Relaxed point defects in MoMn4N5 (P63/mmc)

Each is one defect in a periodic cell, named by the atoms that it adds and removes. Nearby atoms may have rearranged, and its site needn't be the most stable one. Unless it was free, the lattice is the bulk crystal's, which may come from another functional.

One N vacancy (Mn96Mo24N119, net moment 0.1 μB), relaxed in r2SCAN:
239
Lattice="0 -10.1198 0 8.8278 15.1797 0 17.6556 30.3594 25.5068" pbc="T T T"
N 0.022 0.017 0.03
N 2.921 0.017 0.03
N 1.471 2.52 0.033
N 2.944 5.062 0.001
N 8.826 10.121 0.001
Mn 1.471 -5.916 1.223
Mn 2.938 -3.364 1.211
Mn 1.471 -0.85 1.201
Mn 4.403 -0.831 1.216
Mn 2.943 1.688 1.206
Mn 5.886 1.699 1.205
Mn 4.417 4.215 1.207
Mn 7.367 4.229 1.216
Mn 8.828 6.748 1.206
Mn 5.885 6.759 1.205
Mn 7.353 9.275 1.207
Mn 8.832 11.815 1.211
N 2.918 -1.664 2.418
N 4.354 0.815 2.419
N 2.916 3.298 2.426
N 5.887 3.349 2.409
N 4.419 5.879 2.404
N 7.417 5.875 2.419
N 5.884 8.409 2.409
N 8.854 8.358 2.426
N 7.351 10.939 2.404
N 10.299 10.932 2.41
N 8.852 13.516 2.418
Mn 2.938 -0.053 3.635
Mn 4.41 2.467 3.606
Mn 2.945 4.993 3.603
Mn 5.885 5.001 3.604
Mn 4.41 7.532 3.608
Mn 7.36 7.527 3.606
Mn 5.886 10.061 3.604
Mn 8.825 10.053 3.603
Mn 7.361 12.592 3.608
Mn 10.299 12.588 3.603
Mn 8.832 15.126 3.635
Mn 10.299 17.658 3.641
N 4.41 -0.906 5.089
N 5.879 1.624 5.084
N 4.412 4.152 5.087
N 7.36 4.154 5.089
N 5.892 6.684 5.084
N 8.847 6.673 5.069
N 7.359 9.212 5.087
N 10.299 9.198 5.076
N 8.828 11.751 5.085
N 11.771 11.751 5.085
N 10.299 14.298 5.077
N 11.751 16.793 5.069
Mo 4.411 2.46 6.371
Mo 5.886 4.991 6.374
Mo 4.415 7.522 6.375
Mo 7.359 7.52 6.371
Mo 5.885 10.051 6.374
Mo 8.828 10.051 6.37
Mo 7.356 12.581 6.375
Mo 10.299 12.584 6.371
Mo 8.829 15.111 6.381
Mo 11.77 15.111 6.381
Mo 10.299 17.637 6.381
Mo 11.771 20.17 6.37
N 5.882 1.624 7.663
N 7.355 4.153 7.668
N 5.888 6.684 7.663
N 8.827 6.684 7.666
N 7.36 9.214 7.663
N 10.299 9.215 7.661
N 8.829 11.744 7.662
N 11.769 11.744 7.662
N 10.299 14.272 7.669
N 13.243 14.273 7.668
N 11.771 16.803 7.666
N 13.238 19.334 7.663
Mn 7.357 7.514 9.143
Mn 8.828 10.044 9.141
Mn 7.356 12.574 9.144
Mn 10.299 12.573 9.143
Mn 8.827 15.103 9.148
Mn 11.771 15.103 9.148
Mn 10.299 17.633 9.147
Mn 13.241 17.634 9.143
Mn 11.77 20.164 9.141
Mn 14.713 20.164 9.144
Mn 13.242 22.694 9.144
Mn 14.713 25.224 9.144
N 7.357 5.86 10.343
N 8.828 8.39 10.342
N 7.356 10.92 10.341
N 10.299 10.919 10.341
N 8.828 13.449 10.343
N 11.77 13.449 10.343
N 10.299 15.979 10.343
N 13.241 15.98 10.343
N 11.77 18.51 10.342
N 14.712 18.51 10.342
N 13.242 21.04 10.341
N 14.714 23.57 10.342
Mn 8.828 6.734 11.543
Mn 10.299 9.264 11.542
Mn 8.828 11.793 11.542
Mn 11.771 11.793 11.542
Mn 10.299 14.323 11.544
Mn 13.242 14.323 11.543
Mn 11.77 16.854 11.543
Mn 14.713 16.854 11.542
Mn 13.242 19.384 11.542
Mn 16.184 19.383 11.543
Mn 14.713 21.914 11.542
Mn 16.184 24.444 11.542
N 8.828 10.113 12.753
N 10.299 12.642 12.754
N 8.828 15.172 12.754
N 11.77 15.172 12.754
N 10.299 17.703 12.753
N 13.242 17.703 12.753
N 11.771 20.232 12.753
N 14.713 20.233 12.753
N 13.242 22.762 12.754
N 16.184 22.762 12.753
N 14.713 25.293 12.753
N 16.184 27.822 12.754
Mn 10.299 10.962 13.965
Mn 11.77 13.491 13.965
Mn 10.299 16.021 13.966
Mn 13.242 16.021 13.965
Mn 11.77 18.552 13.965
Mn 14.713 18.551 13.965
Mn 13.242 21.081 13.965
Mn 16.184 21.081 13.965
Mn 14.713 23.611 13.965
Mn 17.656 23.612 13.965
Mn 16.184 26.141 13.965
Mn 17.656 28.671 13.965
N 11.77 11.835 15.167
N 13.241 14.365 15.167
N 11.77 16.895 15.167
N 14.713 16.895 15.166
N 13.242 19.425 15.166
N 16.185 19.425 15.167
N 14.713 21.955 15.166
N 17.656 21.955 15.167
N 16.184 24.485 15.166
N 19.127 24.486 15.167
N 17.656 27.015 15.167
N 19.127 29.545 15.167
Mn 11.77 10.182 16.364
Mn 13.242 12.711 16.364
Mn 11.77 15.242 16.365
Mn 14.713 15.241 16.363
Mn 13.242 17.772 16.364
Mn 16.184 17.771 16.364
Mn 14.713 20.301 16.363
Mn 17.656 20.301 16.365
Mn 16.185 22.831 16.364
Mn 19.127 22.832 16.364
Mn 17.656 25.362 16.364
Mn 19.127 27.891 16.365
N 13.241 16.073 17.84
N 14.713 18.603 17.839
N 13.241 21.134 17.839
N 16.185 21.133 17.84
N 14.713 23.663 17.839
N 17.655 23.664 17.841
N 16.185 26.194 17.839
N 19.127 26.194 17.842
N 17.656 28.723 17.843
N 20.598 28.723 17.843
N 19.127 31.253 17.841
N 20.599 33.783 17.841
Mo 13.241 12.707 19.131
Mo 14.714 15.237 19.129
Mo 13.243 17.767 19.131
Mo 16.185 17.766 19.131
Mo 14.713 20.296 19.129
Mo 17.655 20.297 19.133
Mo 16.183 22.826 19.131
Mo 19.127 22.826 19.131
Mo 17.655 25.356 19.131
Mo 20.599 25.356 19.131
Mo 19.127 27.886 19.134
Mo 20.599 30.417 19.133
N 14.714 18.606 20.42
N 16.18 21.135 20.422
N 14.712 23.666 20.42
N 17.654 23.665 20.422
N 16.184 26.195 20.42
N 19.127 26.194 20.424
N 17.654 28.724 20.425
N 20.6 28.724 20.425
N 19.127 31.258 20.419
N 22.074 31.255 20.422
N 20.6 33.785 20.422
N 22.07 36.315 20.42
Mn 16.187 17.793 21.899
Mn 17.653 20.321 21.904
Mn 16.184 22.85 21.899
Mn 19.127 22.846 21.9
Mn 17.656 25.378 21.899
Mn 20.598 25.378 21.899
Mn 19.127 27.912 21.905
Mn 22.067 27.912 21.899
Mn 20.601 30.441 21.904
Mn 23.542 30.442 21.897
Mn 22.07 32.969 21.899
Mn 23.54 35.502 21.897
N 16.175 19.445 23.108
N 17.652 21.975 23.103
N 16.177 24.512 23.092
N 19.127 24.502 23.108
N 17.657 27.033 23.098
N 20.597 27.033 23.098
N 19.127 29.559 23.106
N 22.079 29.564 23.108
N 20.602 32.095 23.103
N 23.549 32.102 23.091
N 22.076 34.632 23.092
N 23.532 37.162 23.091
Mn 17.651 23.632 24.299
Mn 19.127 26.147 24.3
Mn 17.661 28.689 24.303
Mn 20.593 28.689 24.303
Mn 19.127 31.219 24.304
Mn 22.074 31.234 24.303
Mn 20.603 33.752 24.299
Mn 23.551 33.764 24.291
Mn 22.065 36.286 24.297
Mn 25.008 36.294 24.303
Mn 23.531 38.824 24.291
Mn 25.016 41.346 24.297
N 19.127 27.827 25.503
N 22.055 27.853 25.497
N 23.527 30.382 25.502
N 22.102 32.925 25.479
N 23.555 35.442 25.502
N 24.979 37.985 25.479
N 25.026 43.033 25.497
